Relaxed structures from a DFT study of Hf(MeCp)2Me(OMe) adsorbed on TiN(111), with a full layer of O in the places of the next N, and H on one O in three

They can include metastable forms and reference structures, such as a clean host or a free molecule. Learned potentials proposed many of the starting structures, and made any amorphous part.

A slab (C14H27HfN63O43Ti84), relaxed in r2SCAN+rVV10 with the first 84 atoms held:
232
Lattice="13.6884 0 0 -6.8442 11.8545 0 0 0 34" pbc="T T F"
O 4.563 0 5
O 1.629 0.565 5
O 12.385 1.129 5
O 9.452 1.694 5
O 6.518 2.258 5
O 3.585 2.822 5
O 0.652 3.387 5
O -2.281 3.951 5
O 8.474 4.516 5
O 5.541 5.08 5
O 2.607 5.645 5
O -0.326 6.21 5
O -3.259 6.774 5
O 7.496 7.338 5
O 4.563 7.903 5
O 1.63 8.467 5
O -1.304 9.032 5
O -4.237 9.597 5
O 6.518 10.161 5
O 3.585 10.726 5
O 0.652 11.29 5
Ti 9.126 0 5.95
Ti 6.192 0.565 5.95
Ti 3.259 1.129 5.95
Ti 0.326 1.694 5.95
Ti 11.081 2.258 5.95
Ti 8.148 2.822 5.95
Ti 5.215 3.387 5.95
Ti 2.281 3.951 5.95
Ti -0.652 4.516 5.95
Ti 10.103 5.08 5.95
Ti 7.17 5.645 5.95
Ti 4.237 6.21 5.95
Ti 1.304 6.774 5.95
Ti -1.63 7.338 5.95
Ti -4.563 7.903 5.95
Ti 6.192 8.467 5.95
Ti 3.259 9.032 5.95
Ti 0.326 9.597 5.95
Ti -2.607 10.161 5.95
Ti -5.541 10.726 5.95
Ti 5.215 11.29 5.95
N 0 0 7.17
N 10.755 0.565 7.17
N 7.822 1.129 7.17
N 4.889 1.694 7.17
N 1.956 2.258 7.17
N -0.978 2.822 7.17
N 9.777 3.387 7.17
N 6.844 3.951 7.17
N 3.911 4.516 7.17
N 0.978 5.08 7.17
N -1.956 5.645 7.17
N 8.8 6.21 7.17
N 5.867 6.774 7.17
N 2.933 7.338 7.17
N 0 7.903 7.17
N -2.933 8.467 7.17
N 7.822 9.032 7.17
N 4.889 9.597 7.17
N 1.956 10.161 7.17
N -0.978 10.726 7.17
N -3.911 11.29 7.17
Ti 4.563 0 8.389
Ti 1.629 0.565 8.389
Ti 12.385 1.129 8.389
Ti 9.452 1.694 8.389
Ti 6.518 2.258 8.389
Ti 3.585 2.822 8.389
Ti 0.652 3.387 8.389
Ti -2.281 3.951 8.389
Ti 8.474 4.516 8.389
Ti 5.541 5.08 8.389
Ti 2.607 5.645 8.389
Ti -0.326 6.21 8.389
Ti -3.259 6.774 8.389
Ti 7.496 7.338 8.389
Ti 4.563 7.903 8.389
Ti 1.63 8.467 8.389
Ti -1.304 9.032 8.389
Ti -4.237 9.597 8.389
Ti 6.518 10.161 8.389
Ti 3.585 10.726 8.389
Ti 0.652 11.29 8.389
N 9.124 0.002 9.612
N 6.199 0.565 9.613
N 3.261 1.125 9.612
N 0.325 1.695 9.613
N 11.089 2.258 9.612
N 8.15 2.819 9.612
N 5.213 3.389 9.613
N 2.289 3.952 9.614
N -0.649 4.512 9.612
N 10.102 5.082 9.612
N 7.177 5.645 9.613
N 4.24 6.206 9.613
N 1.303 6.775 9.613
N -1.623 7.339 9.613
N -4.561 7.899 9.612
N 6.191 8.468 9.613
N 3.266 9.032 9.612
N 0.327 9.592 9.612
N -2.608 10.163 9.612
N -5.534 10.725 9.613
N 5.217 11.286 9.612
Ti 10.76 0.564 10.832
Ti 4.895 1.691 10.834
Ti 1.96 2.256 10.834
Ti 9.784 3.382 10.831
Ti 6.847 3.95 10.834
Ti 0.984 5.077 10.834
Ti -1.95 5.643 10.832
Ti 5.873 6.77 10.838
Ti 2.937 7.336 10.835
Ti -2.927 8.464 10.833
Ti 7.825 9.029 10.835
Ti 1.96 10.158 10.832
Ti -0.973 10.723 10.834
Ti -6.839 11.85 10.833
Ti 7.827 1.128 10.852
Ti -0.971 2.822 10.852
Ti 3.917 4.517 10.853
Ti 8.806 6.209 10.852
Ti 0.005 7.901 10.851
Ti 4.894 9.595 10.851
Ti -3.905 11.289 10.852
N 1.644 0.557 12.066
N 12.392 1.139 12.066
N 9.444 1.688 12.066
N 6.532 2.248 12.068
N 3.592 2.832 12.07
N 0.645 3.381 12.068
N -2.266 3.939 12.065
N 8.48 4.524 12.066
N 5.533 5.076 12.07
N 2.621 5.635 12.069
N -0.319 6.219 12.068
N -3.266 6.768 12.065
N 7.507 7.329 12.069
N 4.569 7.913 12.069
N 1.62 8.461 12.066
N -1.292 9.022 12.069
N -4.229 9.604 12.065
N 6.51 10.155 12.066
N 3.596 10.716 12.064
N 0.658 11.3 12.068
N -2.289 11.85 12.068
Ti 0.392 1.638 13.248
Ti 5.282 3.335 13.248
Ti 10.17 5.025 13.24
Ti 1.371 6.72 13.248
Ti -4.548 7.976 13.246
Ti 3.184 9.004 13.249
Ti 0.345 9.674 13.249
Ti -5.607 10.701 13.243
Ti 5.233 11.365 13.245
Ti 2.347 11.8 13.247
Ti 6.117 0.536 13.253
Ti 3.279 1.204 13.26
Ti 11.006 2.228 13.251
Ti 8.168 2.901 13.251
Ti 2.206 3.923 13.251
Ti -0.633 4.595 13.251
Ti 7.098 5.619 13.253
Ti 4.257 6.287 13.252
Ti -1.706 7.311 13.251
Ti 6.256 8.419 13.251
Ti -2.546 10.111 13.252
O 10.763 0.561 14.267
O 4.898 1.694 14.268
O 1.961 2.255 14.271
O 9.786 3.384 14.266
O 6.852 3.949 14.271
O 0.985 5.078 14.27
O -1.95 5.642 14.268
O 5.877 6.775 14.285
O 2.94 7.337 14.271
O -2.93 8.465 14.276
O 7.829 9.028 14.276
O 1.962 10.159 14.267
O -0.97 10.721 14.268
O -6.836 11.849 14.272
O 7.829 1.125 14.381
O -0.973 2.819 14.381
O 3.916 4.512 14.383
O 8.816 6.191 14.368
O 0.005 7.899 14.381
O 4.878 9.602 14.369
O -3.899 11.294 14.362
H 7.832 1.121 15.344
H -0.979 2.818 15.344
H 3.913 4.498 15.345
H 8.868 6.131 15.332
H 0.016 7.895 15.344
H 4.829 9.638 15.335
H -3.949 11.22 15.335
H -4.861 10.012 16.218
H -3.907 7.828 16.335
H 6.487 10.722 16.285
H 5.643 8.159 16.533
H 7.332 6.68 16.582
C 9.333 7.44 17.24
C 6.144 10.238 17.19
C -4.595 10.365 17.219
C 5.699 8.9 17.319
H -4.872 11.418 17.325
C 8.055 6.841 17.37
H -3.517 10.255 17.367
H 0.161 0.867 17.942
H -1.977 8.538 17.938
C -3.749 7.496 18.52
C 6.105 10.853 18.469
Hf 7.883 9.02 18.57
C 7.864 6.536 18.742
C 5.406 8.676 18.689
C 13.312 0.414 18.776
C -2.388 8.037 18.815
H 12.414 1.012 18.956
H -1.702 7.233 19.092
H 5.036 7.757 19.117
H 6.997 6.06 19.173
C 9.027 6.933 19.441
C 5.644 9.883 19.386
H -2.401 8.756 19.637
H 0.252 0.481 19.666
O -5.201 9.758 20.248
H 9.182 6.846 20.507
H 5.542 10.028 20.451
C -4.482 9.8 21.434
H -3.728 10.595 21.394
H -3.964 8.852 21.632
H -5.145 10.006 22.284

The free adsorbate (C14H20HfO), relaxed in r2SCAN+rVV10:
36
C14H20HfO
Hf -0.297 -0.101 0.161
C -2.137 0.946 -1.172
C -1.587 2.019 -0.423
C -0.861 3.2 -0.975
C -1.85 1.754 0.936
C -2.596 0.549 1.03
C -2.789 0.062 -0.274
H -2.094 0.846 -2.247
H -0.103 3.559 -0.278
H -1.554 4.022 -1.172
H -0.361 2.95 -1.911
H -1.536 2.366 1.767
H -2.937 0.086 1.943
H -3.31 -0.843 -0.546
C 0.671 -2.022 -1.163
C 1.277 -2.116 0.11
C 2.725 -1.918 0.427
C 0.246 -2.406 1.04
C -0.98 -2.492 0.346
C -0.719 -2.242 -1.024
H 1.184 -1.791 -2.086
H 3.349 -2.183 -0.428
H 3.026 -2.542 1.269
H 2.949 -0.881 0.692
H 0.384 -2.534 2.102
H -1.943 -2.709 0.782
H -1.444 -2.242 -1.824
C 0.435 0.287 2.26
H 1.393 -0.201 2.46
H 0.587 1.363 2.399
H -0.261 -0.038 3.041
C 2.26 1.053 -1.472
O 1.101 0.891 -0.727
H 3.041 1.524 -0.865
H 2.078 1.694 -2.343
H 2.649 0.092 -1.834

A slab (C14H27HfN63O43Ti84), relaxed in rev-vdW-DF2 with the first 84 atoms held:
232
Lattice="13.7076 0 0 -6.8538 11.8711 0 0 0 34.0476" pbc="T T F"
O 4.569 0 5.007
O 1.631 0.566 5.007
O 12.402 1.131 5.007
O 9.465 1.696 5.007
O 6.527 2.261 5.007
O 3.59 2.826 5.007
O 0.653 3.392 5.007
O -2.284 3.956 5.007
O 8.486 4.522 5.007
O 5.549 5.087 5.007
O 2.611 5.653 5.007
O -0.327 6.219 5.007
O -3.264 6.784 5.007
O 7.506 7.348 5.007
O 4.569 7.914 5.007
O 1.632 8.479 5.007
O -1.306 9.045 5.007
O -4.243 9.61 5.007
O 6.527 10.175 5.007
O 3.59 10.741 5.007
O 0.653 11.306 5.007
Ti 9.139 0 5.958
Ti 6.201 0.566 5.958
Ti 3.264 1.131 5.958
Ti 0.327 1.696 5.958
Ti 11.097 2.261 5.958
Ti 8.159 2.826 5.958
Ti 5.222 3.392 5.958
Ti 2.284 3.956 5.958
Ti -0.653 4.522 5.958
Ti 10.117 5.087 5.958
Ti 7.18 5.653 5.958
Ti 4.243 6.219 5.958
Ti 1.306 6.784 5.958
Ti -1.632 7.348 5.958
Ti -4.569 7.914 5.958
Ti 6.201 8.479 5.958
Ti 3.264 9.045 5.958
Ti 0.327 9.61 5.958
Ti -2.611 10.175 5.958
Ti -5.549 10.741 5.958
Ti 5.222 11.306 5.958
N 0 0 7.18
N 10.77 0.566 7.18
N 7.833 1.131 7.18
N 4.896 1.696 7.18
N 1.959 2.261 7.18
N -0.979 2.826 7.18
N 9.791 3.392 7.18
N 6.854 3.956 7.18
N 3.917 4.522 7.18
N 0.979 5.087 7.18
N -1.959 5.653 7.18
N 8.812 6.219 7.18
N 5.875 6.784 7.18
N 2.937 7.348 7.18
N 0 7.914 7.18
N -2.937 8.479 7.18
N 7.833 9.045 7.18
N 4.896 9.61 7.18
N 1.959 10.175 7.18
N -0.979 10.741 7.18
N -3.917 11.306 7.18
Ti 4.569 0 8.401
Ti 1.631 0.566 8.401
Ti 12.402 1.131 8.401
Ti 9.465 1.696 8.401
Ti 6.527 2.261 8.401
Ti 3.59 2.826 8.401
Ti 0.653 3.392 8.401
Ti -2.284 3.956 8.401
Ti 8.486 4.522 8.401
Ti 5.549 5.087 8.401
Ti 2.611 5.653 8.401
Ti -0.327 6.219 8.401
Ti -3.264 6.784 8.401
Ti 7.506 7.348 8.401
Ti 4.569 7.914 8.401
Ti 1.632 8.479 8.401
Ti -1.306 9.045 8.401
Ti -4.243 9.61 8.401
Ti 6.527 10.175 8.401
Ti 3.59 10.741 8.401
Ti 0.653 11.306 8.401
N 9.139 0.001 9.626
N 6.208 0.566 9.626
N 3.265 1.126 9.625
N 0.325 1.697 9.626
N 11.102 2.26 9.625
N 8.161 2.822 9.626
N 5.221 3.394 9.625
N 2.292 3.957 9.625
N -0.651 4.518 9.624
N 10.115 5.089 9.626
N 7.187 5.654 9.627
N 4.245 6.215 9.626
N 1.305 6.786 9.625
N -1.625 7.35 9.626
N -4.567 7.911 9.626
N 6.2 8.48 9.628
N 3.272 9.045 9.627
N 0.329 9.607 9.625
N -2.612 10.177 9.626
N -5.542 10.741 9.627
N 5.225 11.302 9.627
Ti 4.902 1.694 10.847
Ti 1.961 2.259 10.848
Ti 9.797 3.389 10.848
Ti 6.858 3.955 10.849
Ti 0.984 5.084 10.844
Ti -1.955 5.653 10.846
Ti 2.945 7.349 10.849
Ti -2.932 8.477 10.85
Ti -0.975 10.739 10.848
Ti 10.775 0.563 10.85
Ti 7.841 1.127 10.863
Ti -0.976 2.824 10.864
Ti 3.922 4.522 10.865
Ti 8.816 6.218 10.867
Ti 5.878 6.78 10.853
Ti 0.006 7.914 10.865
Ti 7.836 9.043 10.852
Ti 4.902 9.611 10.867
Ti 1.965 10.172 10.851
Ti -3.911 11.305 10.868
Ti -6.848 11.868 10.853
N 1.643 0.555 12.083
N 12.409 1.141 12.084
N 9.456 1.69 12.081
N 6.539 2.254 12.081
N 3.597 2.834 12.075
N 0.646 3.385 12.077
N -2.273 3.946 12.078
N 8.492 4.532 12.082
N 5.539 5.083 12.082
N 2.625 5.645 12.077
N -0.322 6.23 12.076
N -3.272 6.778 12.082
N 7.52 7.338 12.084
N 4.575 7.918 12.089
N 1.625 8.475 12.081
N -1.292 9.035 12.083
N -4.237 9.621 12.085
N 6.52 10.169 12.087
N 3.606 10.729 12.084
N 0.66 11.316 12.082
N -2.291 11.864 12.079
Ti 6.128 0.539 13.263
Ti 3.278 1.203 13.256
Ti 0.394 1.648 13.268
Ti 11.023 2.233 13.266
Ti 8.178 2.903 13.265
Ti 5.269 3.355 13.269
Ti 2.232 3.932 13.261
Ti -0.636 4.598 13.253
Ti 10.183 5.033 13.264
Ti 7.107 5.625 13.269
Ti 4.257 6.273 13.289
Ti 1.369 6.734 13.255
Ti -1.706 7.32 13.269
Ti -4.55 7.992 13.269
Ti 6.264 8.423 13.268
Ti 3.191 9.013 13.271
Ti 0.346 9.688 13.269
Ti -2.546 10.123 13.268
Ti -5.62 10.713 13.277
Ti 5.243 11.383 13.271
Ti 2.352 11.817 13.264
O 0.011 0.004 14.305
O 10.777 0.564 14.298
O 4.907 1.697 14.288
O 1.967 2.262 14.3
O 9.798 3.389 14.294
O 6.863 3.95 14.289
O 0.987 5.088 14.275
O -1.948 5.647 14.292
O 5.882 6.777 14.302
O 2.939 7.344 14.297
O -2.929 8.476 14.295
O 7.839 9.04 14.297
O 1.966 10.172 14.296
O -0.972 10.742 14.296
O 7.839 1.126 14.407
O -0.976 2.832 14.41
O 3.901 4.508 14.412
O 8.819 6.214 14.408
O 0.007 7.908 14.406
O 4.901 9.605 14.41
O -3.905 11.303 14.409
H 7.854 1.107 15.38
H -1.02 2.863 15.382
H 3.832 4.422 15.427
H 8.83 6.215 15.381
H 0.015 7.894 15.38
H 4.902 9.598 15.383
H -3.88 11.307 15.385
H 0.82 4.299 16.173
H 4.348 1.346 16.271
H 1.688 0.927 16.549
H 5.899 3.526 16.625
H 5.677 5.293 16.617
H 2.353 6.494 16.624
O 3.964 4.21 17.047
C 5.385 4.361 17.129
C 3.825 1.155 17.209
C 0.821 4.254 17.261
C 2.421 0.943 17.356
H -0.172 2.299 17.735
C 1.967 6.559 17.651
H 1.209 7.361 17.68
H 6.441 1.671 17.957
C 0.307 3.213 18.081
C 1.371 5.262 18.102
H 5.716 4.413 18.178
Hf 2.797 3.166 18.328
H 2.794 6.874 18.305
C 4.421 1.14 18.492
C 2.158 0.771 18.746
C 5.888 1.203 18.783
H 6.29 0.186 18.919
H 1.186 0.586 19.195
C 3.378 0.926 19.442
C 0.56 3.557 19.432
C 1.22 4.815 19.442
H 6.108 1.765 19.703
H 3.994 4.957 20.148
H 4.919 3.441 20.228
C 3.899 3.857 20.175
H 0.313 2.96 20.307
H 1.552 5.35 20.328
H 3.51 0.875 20.521
H 3.401 3.603 21.126

A slab (C14H27HfN63O43Ti84), relaxed in vdW-DF2 with the first 84 atoms held:
232
Lattice="14.0279 0 0 -7.014 12.1485 0 0 0 34.8432" pbc="T T F"
O 4.676 0 5.124
O 1.669 0.579 5.124
O 12.692 1.157 5.124
O 9.686 1.736 5.124
O 6.68 2.314 5.124
O 3.674 2.892 5.124
O 0.668 3.471 5.124
O -2.338 4.049 5.124
O 8.684 4.628 5.124
O 5.678 5.206 5.124
O 2.672 5.785 5.124
O -0.334 6.364 5.124
O -3.34 6.942 5.124
O 7.682 7.52 5.124
O 4.676 8.099 5.124
O 1.67 8.677 5.124
O -1.336 9.256 5.124
O -4.342 9.835 5.124
O 6.68 10.413 5.124
O 3.674 10.992 5.124
O 0.668 11.57 5.124
Ti 9.352 0 6.098
Ti 6.346 0.579 6.098
Ti 3.34 1.157 6.098
Ti 0.334 1.736 6.098
Ti 11.356 2.314 6.098
Ti 8.35 2.892 6.098
Ti 5.344 3.471 6.098
Ti 2.338 4.049 6.098
Ti -0.668 4.628 6.098
Ti 10.354 5.206 6.098
Ti 7.348 5.785 6.098
Ti 4.342 6.364 6.098
Ti 1.336 6.942 6.098
Ti -1.67 7.52 6.098
Ti -4.676 8.099 6.098
Ti 6.346 8.677 6.098
Ti 3.34 9.256 6.098
Ti 0.334 9.835 6.098
Ti -2.672 10.413 6.098
Ti -5.678 10.992 6.098
Ti 5.344 11.57 6.098
N 0 0 7.348
N 11.022 0.579 7.348
N 8.016 1.157 7.348
N 5.01 1.736 7.348
N 2.005 2.314 7.348
N -1.002 2.892 7.348
N 10.02 3.471 7.348
N 7.014 4.049 7.348
N 4.008 4.628 7.348
N 1.002 5.206 7.348
N -2.004 5.785 7.348
N 9.018 6.364 7.348
N 6.013 6.942 7.348
N 3.006 7.52 7.348
N 0 8.099 7.348
N -3.006 8.677 7.348
N 8.016 9.256 7.348
N 5.01 9.835 7.348
N 2.005 10.413 7.348
N -1.002 10.992 7.348
N -4.008 11.57 7.348
Ti 4.676 0 8.597
Ti 1.669 0.579 8.597
Ti 12.692 1.157 8.597
Ti 9.686 1.736 8.597
Ti 6.68 2.314 8.597
Ti 3.674 2.892 8.597
Ti 0.668 3.471 8.597
Ti -2.338 4.049 8.597
Ti 8.684 4.628 8.597
Ti 5.678 5.206 8.597
Ti 2.672 5.785 8.597
Ti -0.334 6.364 8.597
Ti -3.34 6.942 8.597
Ti 7.682 7.52 8.597
Ti 4.676 8.099 8.597
Ti 1.67 8.677 8.597
Ti -1.336 9.256 8.597
Ti -4.342 9.835 8.597
Ti 6.68 10.413 8.597
Ti 3.674 10.992 8.597
Ti 0.668 11.57 8.597
N 9.352 0.002 9.85
N 3.341 1.151 9.849
N 11.362 2.314 9.85
N 5.343 3.474 9.849
N 2.345 4.05 9.849
N -0.667 4.622 9.849
N 4.344 6.359 9.849
N 1.335 6.945 9.849
N -1.663 7.522 9.85
N 0.337 9.83 9.849
N 6.353 0.579 9.85
N 0.332 1.737 9.85
N 8.351 2.887 9.85
N 10.351 5.209 9.85
N 7.355 5.786 9.851
N -4.674 8.094 9.851
N 6.344 8.679 9.852
N 3.349 9.257 9.851
N -2.674 10.415 9.85
N -5.671 10.992 9.851
N 5.347 11.565 9.851
Ti 11.027 0.576 11.096
Ti 8.024 1.154 11.124
Ti 5.016 1.734 11.093
Ti 2.006 2.312 11.094
Ti -1 2.89 11.125
Ti 10.025 3.469 11.095
Ti 7.019 4.047 11.096
Ti 4.013 4.628 11.126
Ti 1.006 5.203 11.09
Ti -2 5.785 11.093
Ti 9.021 6.363 11.128
Ti 6.016 6.939 11.099
Ti 3.014 7.52 11.095
Ti 0.006 8.099 11.126
Ti -3 8.675 11.095
Ti 8.019 9.254 11.098
Ti 5.016 9.837 11.128
Ti 2.01 10.409 11.097
Ti -0.997 10.989 11.094
Ti -4.003 11.569 11.128
Ti -7.007 12.146 11.1
N 1.68 0.569 12.366
N 12.698 1.166 12.367
N 9.679 1.73 12.365
N 6.691 2.307 12.362
N 3.679 2.899 12.357
N 0.662 3.464 12.36
N -2.327 4.04 12.362
N 8.69 4.636 12.365
N 5.671 5.202 12.365
N 2.685 5.779 12.358
N -0.33 6.373 12.359
N -3.346 6.937 12.365
N 7.694 7.511 12.367
N 4.681 8.104 12.37
N 1.665 8.674 12.363
N -1.323 9.247 12.365
N -4.337 9.844 12.367
N 6.675 10.408 12.369
N 3.688 10.982 12.367
N 0.675 11.579 12.364
N -2.343 12.142 12.361
Ti 6.26 0.549 13.575
Ti 3.355 1.243 13.568
Ti 0.411 1.679 13.583
Ti 11.27 2.282 13.581
Ti 8.368 2.982 13.58
Ti 5.404 3.424 13.58
Ti 2.271 4.02 13.573
Ti -0.648 4.717 13.569
Ti 10.428 5.144 13.579
Ti 7.263 5.753 13.582
Ti 4.358 6.436 13.598
Ti 1.409 6.883 13.567
Ti -1.756 7.488 13.584
Ti -4.655 8.189 13.582
Ti 6.418 8.613 13.581
Ti 3.255 9.221 13.584
Ti 0.355 9.925 13.583
Ti -2.598 10.352 13.58
Ti -5.763 10.96 13.591
Ti 5.366 11.661 13.584
Ti 2.414 12.086 13.578
O 0.01 0.003 14.614
O 11.028 0.577 14.608
O 5.021 1.737 14.593
O 2.012 2.315 14.611
O 10.025 3.469 14.605
O 7.02 4.043 14.604
O 1.01 5.207 14.586
O -1.994 5.781 14.602
O 6.018 6.937 14.612
O 3.009 7.515 14.607
O -2.998 8.675 14.605
O 8.022 9.252 14.608
O 2.011 10.41 14.606
O -0.995 10.994 14.605
O 8.02 1.153 14.723
O -1 2.897 14.726
O 3.996 4.617 14.723
O 9.024 6.36 14.723
O 0.008 8.093 14.721
O 5.015 9.831 14.725
O -3.995 11.566 14.724
H 8.029 1.139 15.693
H -1.033 2.919 15.696
H 3.948 4.567 15.718
H 9.034 6.361 15.694
H 0.02 8.081 15.692
H 5.015 9.826 15.695
H -3.967 11.562 15.697
H 0.854 4.265 16.557
H 4.571 1.477 16.692
H 1.953 0.92 17.047
H 2.33 6.591 16.979
H 6.123 3.999 17.068
H 5.688 5.718 17.053
O 4.114 4.437 17.511
C 4.087 1.29 17.639
C 0.857 4.268 17.635
C 5.528 4.768 17.57
C 2.698 1 17.826
H 0.999 7.387 17.828
C 1.832 6.681 17.944
H -0.022 2.283 18.183
H 6.687 1.969 18.298
C 1.324 5.35 18.442
C 0.395 3.228 18.496
H 5.855 4.864 18.608
H 2.536 7.128 18.651
Hf 2.956 3.332 18.761
C 4.716 1.336 18.909
C 2.479 0.839 19.229
C 6.194 1.514 19.16
H 6.67 0.546 19.343
H 1.539 0.602 19.703
C 0.605 3.645 19.837
C 1.181 4.949 19.8
C 3.711 1.07 19.892
H 6.391 2.142 20.032
H 0.377 3.079 20.727
H 5.024 3.758 20.723
C 3.984 4.096 20.663
H 3.995 5.193 20.651
H 1.458 5.538 20.66
H 3.871 1.038 20.959
H 3.492 3.79 21.592
